Relaxed structures: Fm-3m SrTe(100) on Pm-3m SrTiO3(100)

5 cells of SrTe(100) on 8 of SrTiO3(100), with [031] along [011]; the film is strained by +4.5% and +4.5% in the plane and −1.4% along its normal. The learned potential PET-MAD placed the film on the substrate, for up to three pairs of terminations. DFT then relaxed up to 6 Å on each side of the interface, with the rest of the substrate held and the rest of the film rigid, and the same atoms of each slab alone.

The interface (120 O, 70 Sr, 30 Te and 40 Ti atoms), relaxed in r2SCAN+rVV10:
260
Lattice="7.804 7.804 0 -7.804 7.804 0 0 0 50.4" pbc="T T F"
O 1.948 1.948 6.807
O -1.954 5.85 6.807
O 1.948 5.85 6.807
O 5.85 5.85 6.807
O -1.954 9.752 6.807
O 1.948 9.752 6.807
O 5.85 9.752 6.807
O 1.948 13.654 6.807
Sr -3.898 3.904 7.016
Sr 0.004 3.904 7.016
Sr -7.8 7.806 7.016
Sr -3.898 7.806 7.016
Sr 0.004 7.806 7.016
Sr 3.906 7.806 7.016
Sr -3.898 11.708 7.016
Sr 0.004 11.708 7.016
Ti -1.95 1.952 8.708
Ti 1.952 1.952 8.708
Ti -5.852 5.854 8.708
Ti -1.95 5.854 8.708
Ti 1.952 5.854 8.708
Ti 5.854 5.854 8.708
Ti -1.95 9.756 8.708
Ti 1.952 9.756 8.708
O -0.001 1.949 8.753
O -1.952 3.9 8.752
O 1.95 3.9 8.752
O -3.903 5.851 8.753
O -0.001 5.851 8.753
O 3.901 5.851 8.753
O -5.854 7.802 8.752
O -1.952 7.802 8.752
O 1.95 7.802 8.752
O 5.852 7.802 8.752
O -3.903 9.753 8.753
O -0.001 9.753 8.753
O 3.901 9.753 8.753
O -1.952 11.704 8.752
O 1.95 11.704 8.752
O -0.001 13.655 8.753
O 1.95 1.949 10.719
O -1.952 5.851 10.719
O 1.95 5.851 10.719
O 5.852 5.851 10.719
O -1.952 9.753 10.719
O 1.95 9.753 10.719
O 5.852 9.753 10.719
O 1.95 13.655 10.719
Sr 0.002 0.001 10.761
Sr -3.9 3.903 10.761
Sr 0.002 3.903 10.761
Sr 3.904 3.903 10.761
Sr -3.9 7.805 10.761
Sr 0.002 7.805 10.761
Sr 3.904 7.805 10.761
Sr 0.002 11.707 10.761
Ti -1.951 1.951 12.654
O 0 1.951 12.654
Ti 1.951 1.951 12.654
O -1.951 3.902 12.654
O 1.951 3.902 12.654
Ti -5.853 5.853 12.654
O -3.902 5.853 12.654
Ti -1.951 5.853 12.654
O 0 5.853 12.654
Ti 1.951 5.853 12.654
O 3.902 5.853 12.654
Ti 5.853 5.853 12.654
O -5.853 7.804 12.654
O -1.951 7.804 12.654
O 1.951 7.804 12.654
O 5.853 7.804 12.654
O -3.902 9.755 12.654
Ti -1.951 9.755 12.654
O 0 9.755 12.654
Ti 1.951 9.755 12.654
O 3.902 9.755 12.654
O -1.951 11.706 12.654
O 1.951 11.706 12.654
O 0 13.657 12.654
Sr 0 0 14.605
O -1.951 1.951 14.605
O 1.951 1.951 14.605
Sr -3.902 3.902 14.605
Sr 0 3.902 14.605
Sr 3.902 3.902 14.605
O -5.853 5.853 14.605
O -1.951 5.853 14.605
O 1.951 5.853 14.605
O 5.853 5.853 14.605
Sr -3.902 7.804 14.605
Sr 0 7.804 14.605
Sr 3.902 7.804 14.605
O -1.951 9.755 14.605
O 1.951 9.755 14.605
Sr 0 11.706 14.605
Ti -1.951 1.951 16.556
O 0 1.951 16.556
Ti 1.951 1.951 16.556
O -1.951 3.902 16.556
O 1.951 3.902 16.556
Ti -5.853 5.853 16.556
O -3.902 5.853 16.556
Ti -1.951 5.853 16.556
O 0 5.853 16.556
Ti 1.951 5.853 16.556
O 3.902 5.853 16.556
Ti 5.853 5.853 16.556
O -5.853 7.804 16.556
O -1.951 7.804 16.556
O 1.951 7.804 16.556
O 5.853 7.804 16.556
O -3.902 9.755 16.556
Ti -1.951 9.755 16.556
O 0 9.755 16.556
Ti 1.951 9.755 16.556
O 3.902 9.755 16.556
O -1.951 11.706 16.556
O 1.951 11.706 16.556
O 0 13.657 16.556
Sr 0 0 18.507
O -1.951 1.951 18.507
O 1.951 1.951 18.507
Sr -3.902 3.902 18.507
Sr 0 3.902 18.507
Sr 3.902 3.902 18.507
O -5.853 5.853 18.507
O -1.951 5.853 18.507
O 1.951 5.853 18.507
O 5.853 5.853 18.507
Sr -3.902 7.804 18.507
Sr 0 7.804 18.507
Sr 3.902 7.804 18.507
O -1.951 9.755 18.507
O 1.951 9.755 18.507
Sr 0 11.706 18.507
O 5.78 7.799 20.324
O 1.863 3.907 20.418
O -3.887 5.783 20.41
Ti -1.955 5.824 20.438
O -0.028 5.936 20.405
Ti 1.918 9.723 20.386
Ti 5.859 9.706 20.424
O 3.912 9.824 20.431
O -3.9 9.862 20.409
O 1.878 11.729 20.378
Ti -1.941 13.646 20.433
O 0.013 1.89 20.497
O -1.885 3.887 20.532
Ti 1.94 5.798 20.461
O 3.88 5.798 20.494
O -5.767 7.817 20.518
O -2.035 7.828 20.477
O 2.002 7.828 20.479
Ti -5.827 9.744 20.487
Ti -1.988 9.729 20.486
O -0.01 9.698 20.473
O -1.87 11.74 20.473
Ti 1.955 13.624 20.462
O 0.019 13.749 20.49
Sr 3.882 7.776 22.313
O 1.987 9.956 22.308
Sr 3.871 11.683 22.329
O 1.777 5.799 22.393
O -1.969 5.92 22.415
O 5.856 6.003 22.385
Sr -0.093 7.718 22.429
O 5.848 9.457 22.395
Sr -0.048 11.68 22.42
Sr 0.071 3.867 22.473
O -5.697 5.769 22.453
Sr -7.691 7.839 22.467
Sr -3.958 7.771 22.53
O -5.724 9.833 22.464
O -2.047 9.841 22.453
Sr -3.857 11.659 22.566
O -2.019 3.837 23.903
O 1.847 7.83 24.009
O 0.055 13.691 24.011
O 3.915 5.979 24.078
Ti 1.872 9.642 24.066
O 0.024 9.806 24.132
O 3.874 9.668 24.212
Ti 5.7 9.727 24.212
Ti -1.787 13.748 24.235
O 0.014 2.02 24.262
Ti -1.971 5.656 24.274
Ti 2.153 5.871 24.285
O -2.036 7.78 24.251
O 2.062 4.038 24.413
O -5.761 7.92 24.449
Ti -1.936 9.553 24.419
Ti 1.956 13.449 24.402
Ti 1.814 1.947 24.466
O 1.994 11.636 24.549
O -3.939 5.917 24.592
O -1.985 11.974 24.6
O -0.19 5.788 24.682
O -3.75 9.847 24.736
O 5.981 7.867 24.753
Sr -4.131 7.616 26.532
Sr -3.363 11.674 26.686
Te -2.581 3.695 27.073
Te 3.096 7.004 27.079
Te 0.823 13.614 27.137
Sr 0.163 5.503 27.182
Sr 6.576 8.377 27.181
Te -1.152 9.077 27.182
Sr 1.992 10.61 27.241
Te 1.618 2.349 27.281
Te -4.307 7.127 30.326
Te -2.842 11.838 30.298
Sr -2.789 4.003 30.404
Te 0.257 5.556 30.444
Sr 3.368 7.043 30.398
Te 6.509 8.6 30.434
Sr -1.326 8.744 30.423
Te 1.889 10.257 30.427
Sr 0.357 13.38 30.415
Sr 1.91 2.377 30.476
Te 1.863 2.434 33.702
Te -2.819 3.995 33.702
Sr 0.302 5.555 33.702
Sr -4.38 7.116 33.702
Te 3.424 7.116 33.702
Te -1.258 8.677 33.702
Sr 6.545 8.677 33.702
Sr 1.863 10.238 33.702
Sr -2.819 11.799 33.702
Te 0.302 13.359 33.702
Sr 1.863 2.434 36.996
Sr -2.819 3.995 36.996
Te 0.302 5.555 36.996
Te -4.38 7.116 36.996
Sr 3.424 7.116 36.996
Sr -1.258 8.677 36.996
Te 6.545 8.677 36.996
Te 1.863 10.238 36.996
Te -2.819 11.799 36.996
Sr 0.302 13.359 36.996
Te 1.863 2.437 40.269
Te -2.82 3.998 40.269
Sr 0.312 5.561 40.307
Sr -4.37 7.122 40.307
Te 3.424 7.119 40.269
Te -1.259 8.68 40.269
Sr 6.555 8.683 40.307
Sr 1.873 10.244 40.307
Sr -2.809 11.805 40.307
Te 0.302 13.362 40.269
Sr 1.868 2.434 43.483
Sr -2.815 3.995 43.483
Sr 3.429 7.117 43.483
Sr -1.254 8.677 43.483
Sr 0.307 13.36 43.483
Te 0.304 5.556 43.606
Te -4.378 7.117 43.606
Te 6.547 8.678 43.606
Te 1.865 10.239 43.606
Te -2.818 11.8 43.606

The strained slab of Fm-3m SrTe(100) alone (30 Sr and 30 Te atoms), relaxed in r2SCAN+rVV10:
60
Lattice="7.804 7.804 0 -7.804 7.804 0 0 0 30.24" pbc="T T F"
Te 1.836 2.429 6.864
Te -2.846 3.99 6.864
Te 3.397 7.112 6.864
Te -1.286 8.673 6.864
Te 0.275 13.355 6.864
Sr 0.278 5.549 6.985
Sr -4.405 7.109 6.985
Sr 6.521 8.67 6.985
Sr 1.838 10.231 6.985
Sr -2.844 11.792 6.985
Sr 1.836 2.429 10.161
Sr -2.846 3.99 10.161
Te 0.273 5.553 10.2
Te -4.409 7.114 10.2
Sr 3.397 7.111 10.161
Sr -1.285 8.672 10.161
Te 6.517 8.675 10.2
Te 1.834 10.236 10.2
Te -2.848 11.796 10.2
Sr 0.275 13.354 10.161
Te 1.834 2.428 13.472
Te -2.848 3.989 13.472
Sr 0.274 5.55 13.472
Sr -4.409 7.11 13.472
Te 3.395 7.11 13.472
Te -1.287 8.671 13.472
Sr 6.517 8.671 13.472
Sr 1.834 10.232 13.472
Sr -2.848 11.793 13.472
Te 0.274 13.354 13.472
Sr 1.834 2.428 16.766
Sr -2.848 3.989 16.766
Te 0.274 5.55 16.766
Te -4.409 7.11 16.766
Sr 3.395 7.11 16.766
Sr -1.287 8.671 16.766
Te 6.517 8.671 16.766
Te 1.834 10.232 16.766
Te -2.848 11.793 16.766
Sr 0.274 13.354 16.766
Te 1.834 2.431 20.039
Te -2.848 3.992 20.039
Te 3.395 7.114 20.039
Te -1.288 8.674 20.039
Te 0.273 13.357 20.039
Sr 0.283 5.556 20.078
Sr -4.399 7.116 20.078
Sr 6.527 8.677 20.078
Sr 1.844 10.238 20.078
Sr -2.838 11.799 20.078
Sr 1.839 2.429 23.254
Sr -2.843 3.989 23.254
Sr 3.4 7.111 23.254
Sr -1.283 8.672 23.254
Sr 0.278 13.354 23.254
Te 0.275 5.551 23.376
Te -4.407 7.112 23.376
Te 6.518 8.672 23.376
Te 1.836 10.233 23.376
Te -2.846 11.794 23.376

The interface (120 O, 70 Sr, 30 Te and 40 Ti atoms), relaxed in r2SCAN+rVV10:
260
Lattice="7.804 7.804 0 -7.804 7.804 0 0 0 50.4" pbc="T T F"
O -1.913 3.937 6.746
O 1.989 3.937 6.746
O -5.815 7.839 6.746
O -1.913 7.839 6.746
O 1.989 7.839 6.746
O 5.891 7.839 6.746
O -1.913 11.741 6.746
O 1.989 11.741 6.746
Ti 1.89 1.905 6.84
O 0.046 1.98 6.752
Ti -2.012 5.806 6.84
Ti 1.89 5.806 6.84
Ti 5.792 5.806 6.84
O -3.856 5.881 6.752
O 0.046 5.881 6.752
O 3.948 5.881 6.752
Ti -2.012 9.708 6.84
Ti 1.89 9.708 6.84
Ti 5.792 9.708 6.84
O -3.856 9.783 6.752
O 0.046 9.783 6.752
O 3.948 9.783 6.752
Ti 1.89 13.61 6.84
O 0.046 13.685 6.752
Sr -0.035 3.886 8.58
Sr 3.867 3.886 8.58
Sr -3.937 7.787 8.58
Sr -0.035 7.787 8.58
Sr 3.867 7.787 8.58
Sr 7.769 7.787 8.58
Sr -0.035 11.69 8.58
Sr 3.867 11.69 8.58
O -1.932 1.957 8.681
O -5.834 5.859 8.681
O -1.932 5.859 8.681
O 1.97 5.859 8.681
O -5.834 9.761 8.681
O -1.932 9.761 8.681
O 1.97 9.761 8.681
O -1.932 13.663 8.681
Ti 1.908 1.948 10.648
O 0.022 1.952 10.631
O -1.923 3.902 10.632
O 1.979 3.902 10.632
Ti -1.994 5.85 10.648
Ti 1.908 5.85 10.648
Ti 5.81 5.85 10.648
O -3.88 5.854 10.631
O 0.022 5.854 10.631
O 3.924 5.854 10.631
O -5.825 7.804 10.632
O -1.923 7.804 10.632
O 1.979 7.804 10.632
O 5.881 7.804 10.632
O -3.88 9.756 10.631
Ti -1.994 9.752 10.648
O 0.022 9.756 10.631
Ti 1.908 9.752 10.648
O 3.924 9.756 10.631
Ti 5.81 9.752 10.648
O -1.923 11.707 10.632
O 1.979 11.707 10.632
O 0.022 13.658 10.631
Ti 1.908 13.654 10.648
Sr 0 0 12.57
O -1.951 1.951 12.57
O 1.951 1.951 12.57
Sr -3.902 3.902 12.57
Sr 0 3.902 12.57
Sr 3.902 3.902 12.57
O -5.853 5.853 12.57
O -1.951 5.853 12.57
O 1.951 5.853 12.57
O 5.853 5.853 12.57
Sr -3.902 7.804 12.57
Sr 0 7.804 12.57
Sr 3.902 7.804 12.57
O -1.951 9.755 12.57
O 1.951 9.755 12.57
Sr 0 11.706 12.57
Ti -1.951 1.951 14.521
O 0 1.951 14.521
Ti 1.951 1.951 14.521
O -1.951 3.902 14.521
O 1.951 3.902 14.521
Ti -5.853 5.853 14.521
O -3.902 5.853 14.521
Ti -1.951 5.853 14.521
O 0 5.853 14.521
Ti 1.951 5.853 14.521
O 3.902 5.853 14.521
Ti 5.853 5.853 14.521
O -5.853 7.804 14.521
O -1.951 7.804 14.521
O 1.951 7.804 14.521
O 5.853 7.804 14.521
O -3.902 9.755 14.521
Ti -1.951 9.755 14.521
O 0 9.755 14.521
Ti 1.951 9.755 14.521
O 3.902 9.755 14.521
O -1.951 11.706 14.521
O 1.951 11.706 14.521
O 0 13.657 14.521
Sr 0 0 16.472
O -1.951 1.951 16.472
O 1.951 1.951 16.472
Sr -3.902 3.902 16.472
Sr 0 3.902 16.472
Sr 3.902 3.902 16.472
O -5.853 5.853 16.472
O -1.951 5.853 16.472
O 1.951 5.853 16.472
O 5.853 5.853 16.472
Sr -3.902 7.804 16.472
Sr 0 7.804 16.472
Sr 3.902 7.804 16.472
O -1.951 9.755 16.472
O 1.951 9.755 16.472
Sr 0 11.706 16.472
Ti -1.951 1.951 18.423
O 0 1.951 18.423
Ti 1.951 1.951 18.423
O -1.951 3.902 18.423
O 1.951 3.902 18.423
Ti -5.853 5.853 18.423
O -3.902 5.853 18.423
Ti -1.951 5.853 18.423
O 0 5.853 18.423
Ti 1.951 5.853 18.423
O 3.902 5.853 18.423
Ti 5.853 5.853 18.423
O -5.853 7.804 18.423
O -1.951 7.804 18.423
O 1.951 7.804 18.423
O 5.853 7.804 18.423
O -3.902 9.755 18.423
Ti -1.951 9.755 18.423
O 0 9.755 18.423
Ti 1.951 9.755 18.423
O 3.902 9.755 18.423
O -1.951 11.706 18.423
O 1.951 11.706 18.423
O 0 13.657 18.423
Sr 0.016 3.92 20.325
O -5.89 5.912 20.32
O -1.893 5.895 20.318
Sr -3.915 7.815 20.326
Sr 0.004 7.798 20.331
Sr 3.91 7.787 20.325
Sr 7.8 7.801 20.331
O 1.892 9.723 20.316
O 5.89 9.696 20.315
Sr -0.012 11.701 20.327
Sr 3.897 11.707 20.28
Sr 3.899 3.914 20.365
O 1.991 5.814 20.413
O -5.808 9.796 20.424
O -1.997 9.795 20.429
O -1.984 13.611 20.419
O -1.942 3.925 22.145
O -3.927 5.867 22.148
O 0.005 1.971 22.25
O 1.967 7.803 22.238
O 3.926 9.744 22.155
O 1.941 11.681 22.159
Ti -1.938 1.974 22.294
Ti -1.976 5.869 22.304
O -1.967 7.807 22.271
Ti 1.962 9.739 22.302
O 0.001 13.639 22.26
Ti 1.934 13.644 22.312
Ti 1.907 1.987 22.423
O 0.021 5.887 22.408
Ti 1.977 5.902 22.439
O -5.886 7.832 22.42
O 5.89 7.783 22.397
Ti -1.982 9.718 22.421
O -0.026 9.724 22.408
Ti -1.907 13.636 22.436
O 1.955 3.947 22.473
O 3.948 5.854 22.476
O -3.942 9.756 22.492
O -1.951 11.666 22.493
Sr 3.896 11.695 23.889
Sr -0.007 0.032 24.102
O -1.969 2.139 24.132
Sr -0.148 3.973 24.076
O -2.155 5.801 24.139
Sr -3.963 7.664 24.086
Sr -0.005 7.807 24.102
Sr 3.974 7.948 24.073
O 2.135 9.762 24.139
Sr 0.138 11.645 24.084
O 1.994 13.458 24.145
Sr 3.895 3.904 24.161
O 2.028 6.155 24.423
O -1.657 13.61 24.442
O 1.654 2.053 24.452
O -2.02 9.469 24.465
Sr 1.109 2.25 27.041
Sr -2.171 8.969 27.03
Sr 2.215 6.801 27.083
Sr -1.074 13.472 27.056
Te -0.757 5.441 27.172
Te -5.345 7.088 27.184
Te 5.346 8.648 27.177
Te 0.802 10.35 27.189
Te 3.91 3.975 27.372
Sr -3.88 4.001 27.519
Te 0.792 2.408 30.438
Te 2.338 7.102 30.447
Te -2.315 8.668 30.44
Te -0.774 13.363 30.444
Sr -0.715 5.551 30.483
Sr -5.456 7.16 30.487
Sr 5.481 8.613 30.483
Sr 0.736 10.226 30.487
Te -3.887 3.985 30.595
Sr 3.915 3.975 30.579
Sr 0.791 2.423 33.79
Sr -3.891 3.984 33.79
Te 3.913 3.984 33.79
Te -0.769 5.544 33.79
Te -5.452 7.105 33.79
Sr 2.352 7.105 33.79
Sr -2.33 8.666 33.79
Te 5.474 8.666 33.79
Te 0.791 10.227 33.79
Sr -0.769 13.348 33.79
Te 0.791 2.423 37.084
Te -3.891 3.984 37.084
Sr 3.913 3.984 37.084
Sr -0.769 5.544 37.084
Sr -5.452 7.105 37.084
Te 2.352 7.105 37.084
Te -2.33 8.666 37.084
Sr 5.474 8.666 37.084
Sr 0.791 10.227 37.084
Te -0.769 13.348 37.084
Sr 0.801 2.429 40.396
Sr -3.881 3.989 40.396
Te 3.913 3.987 40.357
Te -0.77 5.548 40.357
Te -5.452 7.108 40.357
Sr 2.362 7.111 40.396
Sr -2.321 8.672 40.396
Te 5.473 8.669 40.357
Te 0.791 10.23 40.357
Sr -0.76 13.354 40.396
Sr 3.917 3.984 43.572
Sr -0.765 5.545 43.572
Sr -5.447 7.106 43.572
Sr 5.478 8.666 43.572
Sr 0.796 10.227 43.572
Te 0.793 2.424 43.694
Te -3.889 3.985 43.694
Te 2.354 7.106 43.694
Te -2.329 8.667 43.694
Te -0.768 13.35 43.694
